Relaxed surfaces of HfMgCs2O4 (I-4)

Miller indices refer to the conventional cell with roughly a = 6.0 Å, c = 9.0 Å. A slab's termination, or an adsorbate's site, needn't be the most stable one. Unless it was free, the lattice is the bulk crystal's, which may come from another functional.

A (112) slab (8 Cs, 4 Hf, 4 Mg and 16 O atoms), relaxed in r2SCAN with the first 14 atoms held:
32
Lattice="6.1169 0 0 0 8.6717 0 0 0 28.5822" pbc="T T F"
O 1.545 5.431 12.202
Cs 3.058 0 12.762
Cs 0 2.168 12.762
Hf 3.058 4.336 12.762
Mg 0 6.504 12.762
O 4.572 5.431 13.322
O 2.499 3.241 14.275
O 0.56 7.577 14.307
O 4.603 1.095 15.261
Hf 0 0 15.82
Mg 3.058 2.168 15.82
Cs 0 4.336 15.82
Cs 3.058 6.504 15.82
O 1.513 1.095 16.38
Cs 3.02 7.612 7.536
O 0.338 7.28 8.412
O 4.374 0.906 9.058
Hf 6.007 8.657 9.673
Cs 0.031 4.716 9.77
O 1.321 1.321 9.957
Mg 3.093 1.915 9.971
O 3.623 3.178 11.267
O 5.616 7.805 11.379
O 3.559 3.469 17.204
O 5.553 7.514 17.315
O 1.738 5.656 18.625
Mg 6.082 6.251 18.611
Cs 3.027 0.38 18.812
Hf 3.168 4.321 18.909
O 4.801 5.241 19.524
O 2.72 2.944 20.17
Cs 0.039 3.276 21.046

A (112) slab (8 Cs, 4 Hf, 4 Mg and 16 O atoms), relaxed in r2SCAN with the first 13 atoms held:
32
Lattice="6.1169 0 0 0 8.6717 0 0 0 27.6601" pbc="T T F"
O 4.603 1.095 12.234
Hf 0 0 12.793
Mg 3.058 2.168 12.793
Cs 0 4.336 12.793
Cs 3.058 6.504 12.793
O 1.513 1.095 13.353
O 3.618 3.241 14.338
O 5.557 7.577 14.307
O 1.545 5.431 15.292
Cs 3.058 0 15.852
Cs 0 2.168 15.852
Hf 3.058 4.336 15.852
Mg 0 6.504 15.852
Cs 0.03 2.575 8.131
O 3.299 2.877 8.65
O 6.056 8.278 8.861
O 1.281 5.227 9.332
Cs 3.068 8.638 9.296
Mg 6.084 6.559 9.82
Hf 2.929 4.349 9.856
O 4.369 5.665 10.12
O 0.567 7.313 11.545
O 2.569 3.633 11.64
O 4.567 5.415 16.501
O 2.56 3.285 17.498
O 0.403 7.573 17.507
O 5.023 1.484 18.652
Mg 3.193 1.944 18.662
Cs 0.061 4.325 18.74
Hf 0.209 0.08 18.98
Cs 3.164 6.608 19.098
O 1.971 0.715 19.364

A (101) slab (12 Cs, 6 Hf, 6 Mg and 24 O atoms), relaxed in r2SCAN with the first 20 atoms held:
48
Lattice="6.1244 0 0 -0.0149 10.5991 0 0 0 31.3754" pbc="T T F"
Cs 3.07 5.291 13.188
Cs 0 10.59 13.188
O 5.84 3.048 13.82
O 2.771 8.347 13.82
Cs 3.077 1.756 14.438
Cs 0.007 7.056 14.438
Hf 0.015 3.522 15.688
Hf 3.07 8.821 15.688
O 1.826 4.225 15.862
O 4.88 9.524 15.862
O 4.888 4.889 16.293
O 1.818 10.189 16.293
O 5.879 1.925 16.776
O 2.81 7.224 16.776
Mg 3.077 5.287 16.937
Mg 0.007 10.586 16.937
Cs 3.085 1.752 18.187
Cs 0.015 7.052 18.187
O 2.786 4.809 18.818
O 5.84 10.108 18.818
Cs 6.004 2.309 8.536
Cs 3.694 9.062 8.632
O 3.205 1.338 8.89
O 5.644 6.67 9.071
Cs 3.166 5.269 9.271
Hf 2.971 1.749 10.751
Hf 0.23 7.083 10.801
O 2.069 7.828 10.756
O 1.182 2.466 11.058
O 4.235 3.192 11.175
O 5.104 8.264 11.741
O 3.226 0.181 11.919
Mg 5.988 3.582 11.933
O 0.315 5.478 11.945
Mg 3.243 8.819 11.98
Cs 3.005 8.856 19.17
Cs 6.08 3.452 19.493
Hf 2.955 5.242 20.687
Hf 5.943 10.455 20.731
O 4.804 5.778 20.985
O 1.635 0.425 21.245
O 4.607 1.171 21.161
O 1.788 6.769 21.186
Mg 6.078 7.02 21.508
Mg 2.888 1.803 21.569
O 2.455 3.608 21.594
O 5.534 8.812 21.737
Cs 2.866 8.892 22.935

A (112) slab (8 Cs, 4 Hf, 4 Mg and 16 O atoms), relaxed in r2SCAN with the first 14 atoms held:
32
Lattice="6.1244 0 0 0 8.6506 0 0 0 28.6285" pbc="T T F"
O 1.826 0.674 12.238
O 4.888 1.466 12.207
Hf 0.015 0 12.503
Mg 3.077 2.163 12.503
Cs 0.015 4.325 12.503
Cs 3.077 6.488 12.503
O 2.786 2.859 14.314
O 5.879 7.976 14.314
O 4.895 5 15.301
O 1.833 5.791 15.269
Cs 3.085 0 15.565
Cs 0.022 2.163 15.565
Hf 3.085 4.325 15.565
Mg 0.022 6.488 15.565
Cs 0.063 3.087 7.383
O 2.78 2.889 8.246
O 5.02 4.876 9.202
O 1.962 5.9 9.247
Hf 3.145 4.327 9.465
Cs 3.178 0.311 9.58
Mg 0.169 6.143 9.724
O 5.798 7.233 11.179
O 2.882 3.706 11.297
O 5.891 7.431 17.232
O 2.836 3.587 17.373
Mg 3.239 2.023 18.344
O 1.982 0.657 18.591
Cs 6.094 4.798 18.612
O 5.017 1.538 18.672
Hf 0.129 8.634 18.707
O 6.107 7.505 20.243
Cs 3.165 7.701 20.748

A (213) slab (12 Cs, 6 Hf, 6 Mg and 24 O atoms), relaxed in r2SCAN with the first 17 atoms held:
48
Lattice="6.1244 0 0 3.0547 13.3323 0 0 0 29.4763" pbc="T T F"
Cs 6.139 2.803 12.724
Cs 3.077 4.908 13.221
O 2.81 10.853 13.339
O 1.826 7.73 13.615
Hf 6.139 7.013 13.718
O 4.888 8.507 13.766
O 2.786 0.96 14.151
Mg 3.077 9.118 14.215
Cs 6.139 11.222 14.711
Cs 3.077 13.327 15.208
O 5.879 5.94 15.326
O 4.895 2.817 15.602
Hf 3.085 2.1 15.705
O 1.833 3.594 15.753
O 2.786 9.38 16.137
Mg 6.147 4.205 16.201
Cs 3.085 6.309 16.698
Cs 6.24 2.815 7.406
O 2.824 2.434 8.207
Cs 6.537 13.063 9.124
O 5.058 4.111 9.604
Hf 3.182 3.522 9.744
O 2 5.107 9.931
O 2.684 10.802 10.253
Mg 6.32 5.213 10.425
Cs 3.183 7.799 10.869
O 2.935 2.443 11.347
Cs 6.243 9.939 11.294
O 5.012 12.563 11.647
Hf 3.131 11.946 11.739
O 4.949 0.114 11.844
O 5.785 6.04 12.026
Mg 3.125 0.701 12.267
O 2.84 0.955 17.281
O 4.958 11.208 17.479
Hf 3.182 10.43 17.709
O 8.027 11.913 17.838
Mg 6.257 12.521 17.813
O 5.799 4.618 18.047
Cs 6.261 8.409 18.038
Cs 6.139 1.734 18.774
O 3.179 9.105 19.13
Hf 6.19 5.293 19.825
O 1.735 6.328 19.777
Mg 3.208 7.449 20.032
O 4.736 6.465 20.44
O 6.376 3.725 20.902
Cs 3.155 4.101 21.602
